Relaxed surfaces of WTa2HfB4Pb (Immm)

Miller indices refer to the conventional cell with roughly a = 3.1 Å, b = 3.3 Å, c = 47.2 Å. A slab's termination, or an adsorbate's site, needn't be the most stable one. Unless it was free, the lattice is the bulk crystal's, which may come from another functional.

A (001) slab (8 B, 2 Hf, 2 Pb, 4 Ta and 2 W atoms), relaxed in r2SCAN:
18
Lattice="3.141 0 0 0 3.2769 0 0 0 35.2558" pbc="T T F"
Pb 0 0 7.312
Hf 1.57 1.638 9.791
B 0 0 10.782
B 1.57 0 11.669
Ta 0 1.638 12.445
Ta 1.57 0 14.317
B 0 1.638 15.026
B 1.57 1.638 16.062
W 0 0 16.759
W 1.57 1.638 18.497
B 0 0 19.194
B 1.57 0 20.229
Ta 0 1.638 20.939
Ta 1.57 0 22.811
B 0 1.638 23.587
B 1.57 1.638 24.474
Hf 0 0 25.465
Pb 1.57 1.638 27.943

A (114) slab (40 B, 10 Hf, 10 Pb, 20 Ta and 10 W atoms), relaxed in r2SCAN:
90
Lattice="4.5391 0 0 2.0774 23.8815 0 0 0 25.7557" pbc="T T F"
Pb 2.432 19.923 7.58
B 2.426 17.223 7.728
Hf 4.681 17.991 7.691
B 3.669 13.104 8.036
Pb 0.418 0.491 8.179
B 4.864 8.939 8.197
Ta 1.373 13.724 8.166
B 1.509 4.522 8.291
Ta 3.752 5.136 8.454
B 3.828 7.527 8.509
W 2.602 9.476 8.514
B 2.611 11.813 8.593
Ta 3.618 15.465 8.606
B 5.876 16.161 8.566
Hf 2.653 2.428 8.833
Ta 1.53 6.925 8.839
W 4.874 11.193 8.796
B 0.41 3.289 9.007
B 4.792 16.961 9.936
Hf 2.515 17.881 10.094
Pb 4.793 20.132 10.145
B 1.458 12.656 10.216
B 3.861 3.855 10.414
B 2.634 8.354 10.395
Ta 3.722 13.312 10.387
Pb 4.819 23.356 10.426
Ta 1.593 4.599 10.62
W 4.89 8.996 10.55
Ta 1.445 15.117 10.751
W 2.627 10.697 10.868
B 3.707 15.882 10.915
Ta 3.854 6.395 10.987
B 4.916 11.375 11.045
Hf 0.5 1.766 11.072
B 1.586 7.079 11.17
B 2.775 2.693 11.283
B 2.624 16.533 12.214
B 3.819 12.129 12.401
Hf 4.887 17.482 12.444
B 5.021 7.832 12.538
B 1.691 3.314 12.621
Ta 1.538 12.835 12.555
W 2.738 8.525 12.682
Pb 2.632 19.695 12.73
Ta 3.955 4.07 12.799
Ta 3.815 14.644 12.957
Pb 2.676 22.901 13.026
W 5.032 10.189 13.074
B 1.54 15.4 13.134
Ta 1.692 5.879 13.201
B 2.748 10.882 13.218
Hf 2.882 1.233 13.312
B 3.951 6.586 13.355
B 0.607 2.181 13.542
B 4.995 16.021 14.473
B 1.645 11.635 14.586
B 2.853 7.34 14.711
Hf 2.73 16.948 14.684
B 4.063 2.833 14.84
Ta 3.915 12.319 14.768
W 5.142 8.017 14.887
Ta 1.786 3.598 15.004
Ta 1.637 14.115 15.136
W 2.879 9.718 15.205
B 3.909 14.859 15.342
Pb 5.028 19.24 15.33
Ta 4.048 5.403 15.369
B 5.136 10.36 15.361
B 1.772 6.058 15.54
Pb 5.054 22.464 15.611
Hf 0.716 0.833 15.662
B 2.978 1.754 15.82
B 2.821 15.426 16.749
Ta 1.701 11.789 16.917
Hf 5.117 16.286 16.923
W 2.896 7.521 16.96
Ta 4.151 3.249 17.15
B 1.894 2.553 17.189
B 0.619 6.901 17.163
W 5.168 9.238 17.242
B 3.942 11.187 17.247
Ta 4.018 13.578 17.302
B 1.722 14.192 17.465
Ta 1.857 4.99 17.589
B 2.906 9.775 17.559
Pb 2.812 18.224 17.577
B 4.101 5.61 17.72
B 0.804 1.491 18.027
Hf 3.088 0.724 18.065
Pb 2.876 22.672 18.175

A (112) slab (40 B, 10 Hf, 10 Pb, 20 Ta and 10 W atoms), relaxed in r2SCAN:
90
Lattice="4.5391 0 0 -0.0961 23.5563 0 0 0 25.9778" pbc="T T F"
Pb 0.03 2.39 7.026
Hf 2.273 4.221 7.631
B 1.109 14.341 7.687
Ta 3.365 14.986 7.78
B 0.021 4.976 7.855
Ta 1.059 16.741 7.938
B 3.342 17.395 7.955
B 2.314 10.207 8.4
B 0.057 13.115 8.404
W 0.041 10.786 8.647
W 2.321 12.521 8.706
B 3.466 5.79 8.936
B 1.283 8.859 8.945
B 2.237 18.349 9.022
Pb 2.287 21.43 9.002
Hf -0.048 19.248 9.092
Ta 1.198 6.438 9.168
Pb 2.355 1.321 9.331
Ta 3.508 8.311 9.291
Hf 0.092 3.687 9.94
B 3.443 14.152 9.93
B 2.388 4.65 10.04
Ta 1.169 14.835 10
Ta 3.437 16.628 10.161
B 1.16 17.394 10.187
B 0.083 9.906 10.651
W 2.338 10.568 10.725
W 0.072 12.299 10.825
B 2.364 12.997 10.915
B 1.293 5.39 11.265
Ta 3.568 6.178 11.338
B 0.075 18.267 11.354
Hf 2.336 19.228 11.406
Ta 1.302 8.046 11.512
Pb 0.059 21.64 11.454
B 3.574 8.742 11.584
Pb 0.211 1.251 11.932
Hf 2.476 3.407 12.247
B 1.26 13.922 12.16
Ta 3.526 14.644 12.227
B 0.207 4.392 12.323
Ta 1.257 16.493 12.407
B 3.529 17.275 12.45
B 2.464 9.68 12.846
W 0.18 10.376 12.901
W 2.474 12.089 13.077
B 0.19 12.785 13.132
B 3.664 5.189 13.528
Ta 1.397 5.972 13.571
B 2.447 18.073 13.655
Hf 0.178 19.058 13.731
Ta 3.668 7.821 13.751
B 1.394 8.543 13.818
Pb 2.443 21.214 14.046
B 3.619 13.723 14.394
Pb 2.595 0.825 14.524
Ta 1.352 14.419 14.466
Hf 0.318 3.237 14.572
B 2.579 4.198 14.624
Ta 3.625 16.287 14.639
B 1.361 17.075 14.713
B 0.29 9.468 15.063
W 2.582 10.166 15.153
W 0.316 11.897 15.252
B 2.571 12.559 15.327
B 1.494 5.071 15.791
Ta 3.756 5.837 15.817
B 0.266 17.815 15.938
Ta 1.485 7.63 15.977
B 3.75 8.313 16.048
Hf 2.562 18.778 16.038
Pb 0.299 21.144 16.647
Ta 3.685 14.154 16.687
Ta 1.456 16.027 16.81
Hf 2.702 3.217 16.886
Pb 0.367 1.035 16.976
B 0.417 4.116 16.956
B 1.371 13.606 17.033
B 3.727 16.675 17.041
W 0.333 9.943 17.272
W 2.613 11.679 17.331
B 2.597 9.35 17.574
B 0.339 12.258 17.578
B 3.851 5.07 18.023
Ta 1.595 5.724 18.039
B 2.633 17.489 18.123
Ta 3.828 7.479 18.198
B 1.545 8.124 18.291
Hf 0.381 18.244 18.347
Pb 2.624 20.075 18.952

A (118) slab (40 B, 10 Hf, 10 Pb, 20 Ta and 10 W atoms), relaxed in r2SCAN with the first 36 atoms held:
90
Lattice="4.5391 0 0 1.8852 25.1401 0 0 0 26.5376" pbc="T T F"
B 1.183 8.098 11.273
Ta 3.356 14.436 11.293
W 2.27 11.744 11.467
B 4.443 18.141 11.511
B 4.539 12.395 11.719
Pb 2.077 24.992 11.73
Hf 2.173 19.037 11.857
Ta 5.626 16.167 11.963
B 1.279 4.169 12.184
B 3.356 16.88 12.239
Ta 3.548 4.883 12.46
Hf 2.462 2.013 12.565
B 4.635 8.655 12.704
Pb 4.443 21.198 12.693
B 4.731 2.908 12.912
W 2.366 9.306 12.955
Ta 1.279 6.614 13.13
B 3.452 12.952 13.15
B 3.548 7.28 13.387
Ta 1.183 13.618 13.408
W 4.635 10.926 13.582
B 2.27 17.323 13.626
B 2.366 11.577 13.834
Pb 4.443 24.174 13.844
Hf 4.539 18.219 13.972
Ta 3.452 15.349 14.077
B 3.645 3.351 14.299
B 5.722 16.062 14.353
Ta 1.375 4.065 14.575
Hf 0.288 1.195 14.68
B 2.462 7.837 14.818
Pb 2.27 20.38 14.808
B 2.558 2.09 15.027
W 4.731 8.488 15.07
Ta 3.645 5.796 15.244
B 1.279 12.134 15.265
Pb 4.556 2.036 7.415
B 1.112 5.989 8.071
Hf 2.259 3.83 8.301
Ta 3.358 6.575 8.311
B 4.551 4.665 8.599
B 4.481 10.384 8.583
B 3.438 8.938 8.706
Ta 1.141 8.291 8.943
W 2.226 10.876 8.969
B 3.305 14.583 8.969
Ta 5.557 15.181 9.209
Pb 2.343 0.537 9.321
B 2.238 13.209 9.349
B 2.085 18.789 9.403
W 4.5 12.553 9.464
Hf 4.331 19.633 9.604
Ta 3.265 16.888 9.916
B 5.517 17.591 9.981
B 3.461 5.022 10.071
Pb 2.083 21.665 10.051
Hf 4.637 2.864 10.416
Ta 1.192 5.728 10.383
B 2.252 9.483 10.67
B 2.368 3.757 10.761
W 4.512 10.105 10.913
Ta 3.457 7.452 10.997
B 1.098 13.793 11.068
B 1.364 6.439 15.469
Ta 3.544 12.78 15.54
W 2.489 10.127 15.624
B 4.633 16.475 15.777
B 4.748 10.748 15.867
Hf 2.364 17.368 16.121
Ta 1.27 14.504 16.155
B 3.54 15.209 16.466
Pb 2.264 23.707 16.487
B 1.484 2.641 16.557
Ta 3.736 3.344 16.621
Hf 2.67 0.599 16.933
B 0.377 1.442 17.134
W 2.501 7.679 17.073
B 4.763 7.022 17.188
Pb 4.658 19.695 17.217
Ta 1.444 5.05 17.328
B 3.696 5.648 17.568
W 4.775 9.356 17.569
Ta 1.321 11.941 17.595
B 3.563 11.294 17.832
B 2.45 15.566 17.939
B 2.519 9.848 17.954
Ta 3.643 13.657 18.227
Hf 4.742 16.402 18.236
B 1.349 14.243 18.466
Pb 2.445 18.196 19.123

A (116) slab (40 B, 10 Hf, 10 Pb, 20 Ta and 10 W atoms), relaxed in r2SCAN with the first 30 atoms held:
90
Lattice="4.5391 0 0 -0.2883 24.4138 0 0 0 24.9995" pbc="T T F"
B 2.366 4.048 10.591
B 1.183 8.444 10.686
Ta 1.087 16.543 10.674
B 0 12.764 10.759
B 3.356 17.277 10.888
Pb -0.096 21.618 10.966
Pb 0.192 0.269 11.855
B 1.279 4.609 11.934
Ta 3.548 5.344 12.147
B 0.096 9.123 12.063
B 3.452 13.442 12.136
B 2.27 17.839 12.231
W 2.366 9.793 12.258
Ta 1.183 14.128 12.335
Hf 2.462 2.494 12.501
Hf 0 18.761 12.498
Ta 1.279 7.126 12.665
W 0.096 11.462 12.742
B 0.192 3.416 12.769
B 3.548 7.812 12.864
B 2.366 12.132 12.936
Ta 3.452 15.911 12.852
B 1.183 16.645 13.065
Pb 2.27 20.986 13.144
Pb 2.27 24.051 14.033
B 3.645 3.977 14.112
B 2.462 8.491 14.241
Ta 1.375 4.712 14.325
B 1.279 12.811 14.314
B 0.096 17.207 14.409
Pb 0.013 2.061 7.322
B 1.11 6.043 7.682
B -0.062 10.474 7.81
Ta 3.354 6.652 7.872
B 3.298 14.679 7.853
B 2.076 18.878 7.857
Ta 1.008 15.294 8.025
Hf -0.219 19.742 7.982
Hf 2.256 3.915 8.121
B 3.433 9.045 8.059
W 2.217 10.999 8.152
Pb 2.072 21.751 8.193
B 0.006 4.772 8.322
Ta 1.136 8.417 8.35
B 2.234 13.351 8.346
W -0.045 12.71 8.508
Ta 3.254 17.041 8.561
B 0.967 17.744 8.555
Pb 2.328 0.744 9.314
B 3.457 5.258 9.764
Ta 1.191 5.992 10.007
B 2.249 9.762 9.966
B 1.096 14.092 9.996
B -0.107 18.425 10.005
W -0.033 10.404 10.156
Ta 3.36 14.747 10.204
Hf 0.092 3.133 10.294
Hf 2.146 19.351 10.257
Ta 3.455 7.767 10.469
W 2.251 12.084 10.559
W 0.211 9.171 14.44
Ta 3.545 13.488 14.531
Hf 0.316 1.903 14.743
Hf 2.37 18.122 14.706
Ta 3.641 6.508 14.795
W 2.495 10.851 14.844
B 2.569 2.83 14.995
B 1.366 7.162 15.003
B 0.213 11.493 15.034
Ta 1.271 15.263 14.992
B 3.544 15.997 15.235
Pb 0.134 20.511 15.685
B 1.495 3.511 16.445
Ta 3.747 4.214 16.439
W 2.507 8.545 16.492
Ta 1.326 12.838 16.65
B 0.228 7.904 16.654
B 2.455 16.483 16.678
W 0.244 10.256 16.848
Pb 0.101 23.917 16.806
B 3.567 12.21 16.94
Hf 0.206 17.339 16.879
Hf 2.681 1.513 17.018
Ta 1.453 5.961 16.975
B 0.386 2.377 17.142
B 3.703 6.575 17.146
Ta 3.647 14.603 17.127
B 2.524 10.781 17.189
B 1.352 15.212 17.318
Pb 2.449 19.194 17.677

A (110) slab (40 B, 10 Hf, 10 Pb, 20 Ta and 10 W atoms), relaxed in r2SCAN with the first 28 atoms held:
90
Lattice="4.5391 0 0 -2.2696 23.4469 0 0 0 26.3376" pbc="T T F"
Pb 0.192 1.596 12.035
Hf 2.462 3.912 12.035
B 0.192 4.873 12.035
B 2.462 10.157 12.035
W 0.192 10.855 12.035
W 2.462 12.592 12.035
B 0.192 13.29 12.035
B 2.462 18.574 12.035
Hf 0.192 19.535 12.035
Pb -2.077 21.851 12.035
B 3.645 5.786 13.169
Ta 1.375 6.551 13.169
Ta 3.645 8.407 13.169
B 1.375 9.121 13.169
B -0.895 14.326 13.169
Ta 1.375 15.04 13.169
Ta -0.895 16.896 13.169
B 1.375 17.661 13.169
Pb 2.558 1.596 14.303
Hf 0.288 3.912 14.303
B 2.558 4.873 14.303
B 0.288 10.157 14.303
W 2.558 10.855 14.303
W 0.288 12.592 14.303
B 2.558 13.29 14.303
B 0.288 18.574 14.303
Hf 2.558 19.535 14.303
Pb 0.288 21.851 14.303
B 2.285 10.251 7.573
B 0.015 13.196 7.573
W 0.033 10.879 7.764
W 2.303 12.568 7.764
B 1.245 8.947 8.218
B -1.025 14.5 8.218
B 3.463 5.954 8.708
Ta 1.171 6.586 8.723
Ta 3.487 8.447 8.67
Ta 1.217 15 8.67
Ta -1.099 16.861 8.723
B 1.193 17.493 8.708
Pb 2.428 1.635 9.572
Pb 0.159 21.812 9.572
Hf 0.052 4.001 9.721
B 2.362 4.945 9.722
B 0.092 18.502 9.722
Hf 2.321 19.446 9.721
W 2.329 10.872 9.836
W 0.059 12.575 9.836
B 0.065 10.186 9.853
B 2.334 13.261 9.853
B 1.275 5.804 10.911
Ta 3.561 6.587 10.942
Ta 1.274 8.413 10.89
B 3.543 9.117 10.909
B 1.274 14.33 10.909
Ta -0.995 15.034 10.89
Ta 1.291 16.86 10.942
B -0.995 17.643 10.911
B 1.482 5.797 15.432
Ta 3.743 6.581 15.427
Ta 1.468 8.417 15.387
B -0.812 9.108 15.396
B 1.458 14.339 15.396
Ta -0.802 15.03 15.387
Ta 1.473 16.866 15.427
B -0.788 17.65 15.432
W 0.326 10.819 16.459
W 2.596 12.628 16.459
Hf 2.679 3.997 16.63
B 0.395 4.955 16.615
B 2.664 18.492 16.615
Hf 0.409 19.45 16.63
B 2.575 10.29 16.799
B 0.306 13.157 16.799
Pb 0.412 1.699 17.024
Pb -1.858 21.748 17.024
Ta 1.574 6.691 17.592
Ta -0.722 8.511 17.631
B 1.524 9.138 17.629
B -0.745 14.309 17.629
Ta 1.548 14.936 17.631
Ta -0.696 16.756 17.592
B 3.854 6.016 17.788
B 1.584 17.431 17.788
B 2.762 5.143 18.815
B 0.493 18.303 18.815
Hf 0.511 4.386 18.996
Hf -1.759 19.061 18.996
Pb 2.759 2.507 19.465
Pb 0.489 20.94 19.465

A (110) slab (40 B, 10 Hf, 10 Pb, 20 Ta and 10 W atoms), relaxed in r2SCAN with the first 36 atoms held:
90
Lattice="4.5391 0 0 -2.2696 23.4469 0 0 0 25.2039" pbc="T T F"
Pb 2.366 1.596 10.901
Hf 0.096 3.912 10.901
B 2.366 4.873 10.901
B 0.096 10.157 10.901
W 2.366 10.855 10.901
W 0.096 12.592 10.901
B 2.366 13.29 10.901
B 0.096 18.574 10.901
Hf 2.366 19.535 10.901
Pb 0.096 21.851 10.901
B 1.279 5.786 12.035
Ta 3.548 6.551 12.035
Ta 1.279 8.407 12.035
B 3.548 9.121 12.035
B 1.279 14.326 12.035
Ta -0.991 15.04 12.035
Ta 1.279 16.896 12.035
B -0.991 17.661 12.035
Pb 0.192 1.596 13.169
Hf 2.462 3.912 13.169
B 0.192 4.873 13.169
B 2.462 10.157 13.169
W 0.192 10.855 13.169
W 2.462 12.592 13.169
B 0.192 13.29 13.169
B 2.462 18.574 13.169
Hf 0.192 19.535 13.169
Pb -2.077 21.851 13.169
B 3.645 5.786 14.303
Ta 1.375 6.551 14.303
Ta 3.645 8.407 14.303
B 1.375 9.121 14.303
B -0.895 14.326 14.303
Ta 1.375 15.04 14.303
Ta -0.895 16.896 14.303
B 1.375 17.661 14.303
B 1.091 6.01 7.568
Ta 3.348 6.667 7.61
Ta 1.113 8.455 7.598
B 3.396 9.108 7.558
B 1.126 14.339 7.558
Ta -1.157 14.992 7.598
Ta 1.079 16.78 7.61
B -1.179 17.437 7.568
Pb 0.05 1.663 8.439
B 2.345 10.277 8.393
B 0.075 13.17 8.393
Pb 2.32 21.783 8.439
Hf 2.229 4.054 8.568
B -0.018 4.984 8.569
B 2.252 18.463 8.569
Hf -0.041 19.393 8.568
W 0.056 10.821 8.745
W 2.325 12.626 8.745
B 3.448 5.832 9.784
Ta 1.194 6.607 9.82
Ta 3.454 8.409 9.81
B 1.196 9.109 9.809
B -1.074 14.338 9.809
Ta 1.185 15.038 9.81
Ta -1.075 16.84 9.82
B 1.178 17.615 9.784
B 0.312 10.186 15.351
W 2.59 10.868 15.37
W 0.32 12.579 15.37
B 2.582 13.261 15.351
Hf 0.308 3.943 15.465
B 2.555 4.915 15.471
B 0.285 18.532 15.471
Hf 2.577 19.504 15.465
Pb 2.578 1.653 15.853
Pb 0.308 21.794 15.853
Ta 3.748 6.61 16.493
Ta 1.432 8.482 16.547
Ta -0.838 14.965 16.547
Ta 1.478 16.837 16.493
B 1.476 5.938 16.658
B -0.793 17.509 16.658
B 3.662 8.982 16.95
B 1.392 14.465 16.95
W 0.344 10.884 17.445
W 2.614 12.563 17.445
B 2.629 10.256 17.641
B 0.359 13.191 17.641
B 0.39 5.032 17.67
B 2.66 18.415 17.67
Hf 2.679 4.284 17.839
Hf 0.409 19.163 17.839
Pb 0.385 2.405 18.301
Pb -1.884 21.042 18.301

A (101) slab (32 B, 8 Hf, 8 Pb, 16 Ta and 8 W atoms), relaxed in r2SCAN:
72
Lattice="3.2769 0 0 -1.6384 23.4995 0 0 0 27.0128" pbc="T T F"
Hf 1.638 4.086 7.543
B 0 5.74 7.878
Ta 0 8.25 7.984
B 1.638 9.923 8.113
B 0 13.878 8.204
W 1.638 12.321 8.289
Ta 0 16.623 8.342
B 1.638 18.123 8.373
Pb 1.639 21.68 8.39
Pb 0.001 1.584 8.531
B -0.001 4.639 9.277
Ta 1.638 6.343 9.378
B 1.638 8.805 9.541
W 0 10.522 9.631
B 0 12.931 9.73
Ta 1.638 14.718 9.692
Hf 0 19.188 9.783
B 1.638 17.277 9.903
Hf 1.638 3.532 10.728
B 0 5.403 10.91
Ta 0 8.026 11.066
B 1.638 9.748 11.142
W 1.639 12.208 11.257
B 0 13.94 11.261
Ta 0 16.525 11.39
B 1.638 18.218 11.442
Pb 1.638 21.412 11.61
Pb 0.001 1.087 11.932
B 0 4.382 12.409
Ta 1.638 6.065 12.511
B 1.638 8.655 12.65
W 0 10.398 12.697
B 0 12.843 12.796
Ta 1.638 14.597 12.851
B 1.638 17.249 12.99
Hf 0 19.119 13.075
Hf 1.639 3.331 13.938
B 0 5.201 14.022
Ta 0 7.853 14.162
B 1.638 9.607 14.217
W 1.639 12.052 14.315
B 0 13.795 14.362
Ta 0 16.385 14.502
B 1.639 18.068 14.604
Pb 1.638 21.363 15.08
Pb 0 1.038 15.402
B 0 4.232 15.57
Ta 1.639 5.925 15.623
B 1.638 8.51 15.752
W 0 10.241 15.755
B 0 12.702 15.871
Ta 1.638 14.424 15.946
B 1.639 17.047 16.103
Hf 0 18.917 16.284
B 0 5.173 17.109
Hf 1.639 3.262 17.23
Ta 0 7.732 17.321
B 1.639 9.519 17.283
W 1.639 11.928 17.382
B 0 13.645 17.472
Ta 0 16.107 17.635
B 1.639 17.81 17.736
Pb 1.638 20.865 18.482
Pb 0 0.77 18.623
B 0 4.327 18.64
Ta 1.639 5.827 18.671
W 0 10.129 18.724
B 1.639 8.572 18.809
B 0 12.527 18.9
Ta 1.639 14.2 19.029
B 1.639 16.71 19.135
Hf 0.001 18.364 19.47

A (118) slab (40 B, 10 Hf, 10 Pb, 20 Ta and 10 W atoms), relaxed in r2SCAN with the first 36 atoms held:
90
Lattice="4.5391 0 0 1.8852 25.1401 0 0 0 25.6286" pbc="T T F"
B 1.183 8.098 10.818
Ta 3.356 14.436 10.839
W 2.27 11.744 11.013
B 4.443 18.141 11.056
B 4.539 12.395 11.265
Pb 2.077 24.992 11.275
Hf 2.173 19.037 11.403
Ta 5.626 16.167 11.508
B 1.279 4.169 11.73
B 3.356 16.88 11.784
Ta 3.548 4.883 12.006
Hf 2.462 2.013 12.111
B 4.635 8.655 12.249
Pb 4.443 21.198 12.239
B 4.731 2.908 12.458
W 2.366 9.306 12.501
Ta 1.279 6.614 12.675
B 3.452 12.952 12.696
B 3.548 7.28 12.933
Ta 1.183 13.618 12.953
W 4.635 10.926 13.128
B 2.27 17.323 13.171
B 2.366 11.577 13.38
Pb 4.443 24.174 13.39
Hf 4.539 18.219 13.518
Ta 3.452 15.349 13.623
B 3.645 3.351 13.844
B 5.722 16.062 13.899
Ta 1.375 4.065 14.12
Hf 0.288 1.195 14.226
B 2.462 7.837 14.364
Pb 2.27 20.38 14.353
B 2.558 2.09 14.572
W 4.731 8.488 14.616
Ta 3.645 5.796 14.79
B 1.279 12.134 14.811
B 1.108 5.942 7.625
Hf 2.245 3.775 7.917
Ta 3.357 6.537 7.856
Pb 4.351 22.882 7.918
B 4.481 10.371 8.127
B 4.547 4.627 8.18
B 3.439 8.918 8.239
Ta 1.14 8.275 8.485
W 2.227 10.865 8.513
B 3.304 14.583 8.517
Ta 5.56 15.182 8.754
Pb 2.432 0.838 8.887
B 2.239 13.204 8.895
B 2.088 18.776 8.925
W 4.502 12.547 9.009
Hf 4.336 19.676 9.126
Ta 3.266 16.888 9.461
B 5.514 17.596 9.525
B 3.463 5.027 9.632
Pb 2.101 21.824 9.789
Hf 4.651 2.847 9.92
Ta 1.193 5.737 9.937
B 2.253 9.48 10.214
B 2.364 3.758 10.318
Ta 3.456 7.448 10.544
W 4.512 10.104 10.457
B 1.099 13.791 10.61
B 1.363 6.441 15.018
Ta 3.545 12.783 15.084
W 2.489 10.128 15.172
B 4.637 16.473 15.31
B 4.748 10.752 15.415
Ta 1.269 14.494 15.691
Hf 2.35 17.385 15.709
Pb 2.246 23.547 15.839
B 3.538 15.205 15.997
B 1.487 2.636 16.104
Ta 3.735 3.343 16.168
Hf 2.665 0.556 16.502
W 2.499 7.684 16.619
B 0.374 1.456 16.704
B 4.762 7.027 16.733
Pb 4.569 19.394 16.742
Ta 1.441 5.049 16.875
B 3.697 5.649 17.112
W 4.773 9.366 17.115
Ta 1.322 11.957 17.143
B 3.562 11.313 17.39
B 2.454 15.605 17.448
B 2.52 9.86 17.502
Hf 4.756 16.456 17.711
Pb 4.535 22.49 17.711
Ta 3.644 13.695 17.772
B 1.353 14.289 18.003
